Relaxed structures: ZnS0.5Se0.5/Zn0.5Mg0.5S on ZnS0.5Se0.5(001)

Each layer is strained to the substrate's lattice, and an alloy is one quasirandom cell.

Bulk ZnS0.5Se0.5, strained in its (001) plane (ZnS0.5Se0.5), relaxed in r2SCAN+rVV10:
{"group": "C2", "cell": {"a": 11.018, "b": 11.018, "c": 11.004, "beta": 90.0}, "sites": [["S", "4c", 0.122, 0.1251, 0.6287], ["S", "4c", 0.1224, 0.1251, 0.1218], ["S", "4c", 0.1252, 0.3721, 0.8787], ["S", "4c", 0.1252, 0.8779, 0.8783], ["Se", "4c", 0.125, 0.3725, 0.3719], ["Se", "4c", 0.1252, 0.8776, 0.3715], ["Se", "4c", 0.1274, 0.625, 0.1215], ["Se", "4c", 0.1278, 0.6249, 0.6283], ["Zn", "2a", 0, 0.2495, 0], ["Zn", "2a", 0, 0.7587, 0], ["Zn", "2b", 0, 0.2416, 0.5], ["Zn", "2b", 0, 0.7502, 0.5], ["Zn", "4c", 0.0039, 0.0042, 0.757], ["Zn", "4c", 0.0044, 0.4954, 0.7571], ["Zn", "4c", 0.2416, 0.2498, 0.7509], ["Zn", "4c", 0.2454, 0.0043, 0.5068], ["Zn", "4c", 0.2457, 0.9961, 0.0064], ["Zn", "4c", 0.2498, 0.2502, 0.2372]]}

Bulk Zn0.5Mg0.5S, strained in its (001) plane (8 Mg, 16 S and 8 Zn atoms), relaxed in r2SCAN+rVV10:
32
Lattice="7.7909 0 0 0 7.7909 0 0 0 11.0256" pbc="T T T"
Zn 0.012 0.012 0.72
Mg 3.87 0.025 0.716
Mg 0.016 3.867 0.745
Mg 3.871 3.879 0.738
S 5.899 0.064 2.073
S 1.88 7.784 2.133
S 1.944 3.89 2.215
S 5.839 3.851 2.155
Zn 1.924 1.914 3.481
Zn 5.865 1.931 3.476
Zn 1.93 5.863 3.488
Mg 5.873 5.88 3.498
S 0.002 1.946 4.824
S 3.894 1.875 4.753
S 3.836 5.904 4.824
S 0.072 5.844 4.896
Mg 3.859 3.867 6.146
Zn 0.035 0.022 6.166
Zn 3.876 0.016 6.163
Zn 0.017 3.873 6.172
S 5.85 0.002 7.434
S 1.955 0.068 7.515
S 5.888 3.895 7.491
S 1.885 3.839 7.574
Zn 1.935 1.936 8.928
Mg 5.871 1.93 8.903
Mg 1.925 5.868 8.931
Mg 5.866 5.863 8.905
S 0.061 1.886 10.337
S 3.848 1.957 10.271
S 3.901 5.842 10.335
S 7.785 5.889 10.402

A superlattice of the two layers (12 Mg, 38 S, 10 Se and 36 Zn atoms), relaxed in r2SCAN:
96
Lattice="7.7909 0 0 0 7.7909 0 0 0 33.0476" pbc="T T T"
Zn 0.005 0.026 0.729
Zn 3.889 0.011 0.744
Zn 3.941 3.891 0.677
Zn 7.743 3.88 0.677
S 5.851 0.014 2.044
S 5.846 3.886 2.044
S 1.938 0.025 2.061
Se 1.942 3.879 2.076
Zn 5.896 5.847 3.342
Zn 5.845 1.947 3.388
Zn 1.892 5.917 3.413
Zn 1.946 1.883 3.474
S 3.92 1.924 4.747
S 7.765 1.927 4.745
S 7.767 5.867 4.748
Se 3.915 5.863 4.768
Zn 7.787 3.895 6.029
Zn 7.727 0.004 6.101
Zn 3.897 3.821 6.104
Zn 3.96 0.069 6.169
Se 1.928 0.027 7.523
S 5.864 0.025 7.519
Se 1.923 3.868 7.521
Se 5.864 3.877 7.523
Zn 5.907 1.884 8.937
Zn 1.946 5.843 8.935
Zn 5.843 5.913 8.869
Zn 1.879 1.947 9.025
Se 3.919 1.931 10.366
S 7.762 1.924 10.365
Se 3.917 5.861 10.362
Se 7.767 5.862 10.358
Zn 7.718 3.831 11.71
Zn 3.897 -0.001 11.85
Zn 7.786 0.06 11.784
Zn 3.97 3.896 11.796
S 1.924 0.016 13.124
S 5.865 0.015 13.134
Se 1.916 3.879 13.122
S 5.876 3.875 13.15
Zn 5.92 5.851 14.433
Zn 1.939 1.884 14.528
Zn 5.855 1.933 14.489
Zn 1.861 5.907 14.479
S 3.901 1.938 15.801
S 7.788 1.889 15.847
Se 3.902 5.843 15.812
S 7.776 5.896 15.867
Zn 7.786 0.01 17.245
Mg 3.893 0.062 17.32
Mg 3.885 3.824 17.32
Mg 0.008 3.88 17.257
S 5.918 0.057 18.657
S 5.86 3.846 18.716
S 1.865 7.783 18.682
S 1.928 3.879 18.755
Zn 1.904 1.908 20.045
Zn 1.926 5.852 20.045
Zn 5.881 1.935 20.052
Mg 5.871 5.867 20.063
S 3.89 1.881 21.316
S 0.002 1.944 21.413
S 3.834 5.893 21.389
S 0.068 5.839 21.462
Zn 0.034 0.01 22.747
Zn 3.881 0.016 22.727
Mg 3.863 3.863 22.732
Zn 0.014 3.878 22.754
S 5.847 7.786 24.02
S 1.958 0.063 24.088
S 5.888 3.896 24.085
S 1.886 3.844 24.154
Zn 1.935 1.935 25.501
Mg 5.877 1.923 25.491
Mg 1.924 5.87 25.512
Mg 5.867 5.864 25.507
S 3.849 1.952 26.846
S 0.068 1.885 26.924
S 3.894 5.845 26.916
S 0.002 5.898 26.995
Mg 3.861 0.026 28.319
Mg 3.87 3.876 28.33
Zn 0.032 0.02 28.355
Mg 0.029 3.868 28.35
S 5.886 0.067 29.672
S 5.839 3.844 29.739
S 1.902 0.004 29.777
S 1.955 3.898 29.822
Zn 1.944 1.942 31.123
Zn 5.847 1.934 31.077
Zn 1.94 5.854 31.126
Mg 5.856 5.872 31.073
S 3.91 1.928 32.419
S 7.775 1.94 32.418
S 0.038 5.862 32.477
S 3.861 5.87 32.462
